Relaxed surfaces of YIrGa (Pnma)

Miller indices refer to the conventional cell with roughly a = 6.8 Å, b = 4.3 Å, c = 7.7 Å. A slab's termination, or an adsorbate's site, needn't be the most stable one. Unless it was free, the lattice is the bulk crystal's, which may come from another functional.

A (210) slab with C added as an adsorbate (1 C, 12 Ga, 12 Ir and 12 Y atoms), relaxed in RPBE with the first 18 atoms held:
37
Lattice="7.8509 0 0 0 11.1254 0 0 0 22.307" pbc="T T F"
Ir 0.954 0.376 6.705
Y 2.44 3.01 6.701
Ir 2.971 5.939 6.705
Y 1.485 8.573 6.701
Ga 0.485 5.524 7.026
Ga 3.441 11.086 7.026
Ga 7.195 2.261 7.31
Ga 4.581 7.823 7.31
Ir 4.752 1.92 7.927
Y 5.39 4.853 7.856
Ir 7.024 7.483 7.927
Y 6.386 10.415 7.856
Ir 0.812 3.73 8.971
Ir 3.113 9.292 8.971
Y 1.488 0.764 9.373
Y 2.437 6.327 9.373
Ga 3.361 3.204 9.71
Ga 0.564 8.766 9.71
Ga 4.513 0.142 10.145
Ga 7.259 5.763 10.095
Y 6.359 2.6 10.461
Y 5.429 8.253 10.524
Ir 4.722 5.218 10.841
Ir 7.1 10.756 10.805
Ir 3.24 1.54 11.852
Y 1.457 4.129 11.933
Ir 0.768 7.031 11.866
Y 2.321 9.754 12.082
Ga 3.208 6.717 12.466
C 0.054 10.706 12.704
Ga 0.927 1.355 12.927
Ga 4.426 3.465 12.859
Ir 6.888 3.082 13.141
Y 6.331 5.94 13.145
Ga 7.343 8.826 13.146
Y 5.563 0.327 13.214
Ir 4.797 8.527 13.176

A (210) slab with C added as an adsorbate (1 C, 12 Ga, 12 Ir and 12 Y atoms), relaxed in RPBE with the first 18 atoms held:
37
Lattice="7.8509 0 0 0 11.1254 0 0 0 22.307" pbc="T T F"
Ir 0.954 0.376 6.705
Y 2.44 3.01 6.701
Ir 2.971 5.939 6.705
Y 1.485 8.573 6.701
Ga 0.485 5.524 7.026
Ga 3.441 11.086 7.026
Ga 7.195 2.261 7.31
Ga 4.581 7.823 7.31
Ir 4.752 1.92 7.927
Y 5.39 4.853 7.856
Ir 7.024 7.483 7.927
Y 6.386 10.415 7.856
Ir 0.812 3.73 8.971
Ir 3.113 9.292 8.971
Y 1.488 0.764 9.373
Y 2.437 6.327 9.373
Ga 3.361 3.204 9.71
Ga 0.564 8.766 9.71
Ga 4.474 0.17 10.125
Ga 7.292 5.759 10.085
Y 6.334 2.627 10.423
Y 5.399 8.192 10.383
Ir 4.78 5.276 10.832
Ir 7.024 10.787 10.838
Ir 3.039 1.537 11.826
Y 1.434 4.074 11.92
Ir 0.843 7.012 11.852
Y 2.347 9.678 12.122
Ga 0.593 1.136 12.488
Ga 3.235 6.551 12.572
Ga 7.272 8.912 12.732
Ga 4.374 3.488 12.759
Ir 6.858 3.018 13.103
Y 5.318 0.483 13.159
Y 6.479 5.861 13.194
Ir 4.844 8.33 13.247
C 4.05 9.76 13.979

A (210) slab (12 Ga, 12 Ir and 12 Y atoms), relaxed in RPBE with the first 18 atoms held:
36
Lattice="7.8509 0 0 0 11.1254 0 0 0 22.307" pbc="T T F"
Ir 0.954 0.376 6.705
Y 2.44 3.01 6.701
Ir 2.971 5.939 6.705
Y 1.485 8.573 6.701
Ga 0.485 5.524 7.026
Ga 3.441 11.086 7.026
Ga 7.195 2.261 7.31
Ga 4.581 7.823 7.31
Ir 4.752 1.92 7.927
Y 5.39 4.853 7.856
Ir 7.024 7.483 7.927
Y 6.386 10.415 7.856
Ir 0.812 3.73 8.971
Ir 3.113 9.292 8.971
Y 1.488 0.764 9.373
Y 2.437 6.327 9.373
Ga 3.361 3.204 9.71
Ga 0.564 8.766 9.71
Ga 4.488 0.203 10.102
Ga 7.287 5.765 10.102
Y 6.357 2.645 10.434
Y 5.418 8.209 10.434
Ir 4.736 5.247 10.834
Ir 7.038 10.809 10.832
Ir 3.101 1.491 11.881
Ir 0.822 7.054 11.88
Y 1.464 4.116 11.954
Y 2.46 9.679 11.955
Ga 0.659 1.146 12.497
Ga 3.265 6.711 12.495
Ga 4.41 3.452 12.787
Ga 7.365 9.014 12.787
Y 5.41 0.397 13.109
Ir 6.9 3.031 13.099
Y 6.364 5.96 13.109
Ir 4.876 8.595 13.101

A (210) slab with O added as an adsorbate (12 Ga, 12 Ir, 1 O and 12 Y atoms), relaxed in RPBE with the first 18 atoms held:
37
Lattice="7.8509 0 0 0 11.1254 0 0 0 22.307" pbc="T T F"
Ir 0.954 0.376 6.705
Y 2.44 3.01 6.701
Ir 2.971 5.939 6.705
Y 1.485 8.573 6.701
Ga 0.485 5.524 7.026
Ga 3.441 11.086 7.026
Ga 7.195 2.261 7.31
Ga 4.581 7.823 7.31
Ir 4.752 1.92 7.927
Y 5.39 4.853 7.856
Ir 7.024 7.483 7.927
Y 6.386 10.415 7.856
Ir 0.812 3.73 8.971
Ir 3.113 9.292 8.971
Y 1.488 0.764 9.373
Y 2.437 6.327 9.373
Ga 3.361 3.204 9.71
Ga 0.564 8.766 9.71
Ga 4.476 0.185 10.129
Ga 7.313 5.799 10.075
Y 6.352 2.635 10.441
Y 5.385 8.196 10.475
Ir 4.802 5.226 10.75
Ir 7.016 10.79 10.859
Ir 3.057 1.624 11.8
Y 1.457 4.137 11.934
Ir 0.92 7.06 11.858
Y 2.435 9.779 12.2
Ga 0.607 1.201 12.446
Ga 3.36 6.636 12.491
Ga 7.314 8.952 12.745
Ga 4.409 3.532 12.785
Ir 6.888 3.06 13.119
Y 6.444 5.956 13.1
Y 5.279 0.491 13.218
Ir 4.911 8.446 13.193
O 3.852 10.16 13.806

A (210) slab with O added as an adsorbate (12 Ga, 12 Ir, 1 O and 12 Y atoms), relaxed in RPBE with the first 18 atoms held:
37
Lattice="7.8509 0 0 0 11.1254 0 0 0 22.307" pbc="T T F"
Ir 0.954 0.376 6.705
Y 2.44 3.01 6.701
Ir 2.971 5.939 6.705
Y 1.485 8.573 6.701
Ga 0.485 5.524 7.026
Ga 3.441 11.086 7.026
Ga 7.195 2.261 7.31
Ga 4.581 7.823 7.31
Ir 4.752 1.92 7.927
Y 5.39 4.853 7.856
Ir 7.024 7.483 7.927
Y 6.386 10.415 7.856
Ir 0.812 3.73 8.971
Ir 3.113 9.292 8.971
Y 1.488 0.764 9.373
Y 2.437 6.327 9.373
Ga 3.361 3.204 9.71
Ga 0.564 8.766 9.71
Ga 4.498 0.19 10.143
Ga 7.266 5.787 10.095
Y 6.36 2.633 10.434
Y 5.419 8.247 10.526
Ir 4.743 5.223 10.771
Ir 7.077 10.797 10.839
Ir 3.083 1.532 11.849
Y 1.423 4.205 11.937
Ir 0.701 7.139 11.89
Y 2.447 9.665 11.972
Ga 0.662 1.209 12.484
Ga 3.186 6.745 12.461
Ga 4.372 3.496 12.766
Ga 7.392 9.109 12.961
Ir 6.882 3.084 13.089
Y 6.227 6.011 13.107
Y 5.458 0.513 13.228
Ir 4.757 8.505 13.224
O 6.055 9.842 14.232
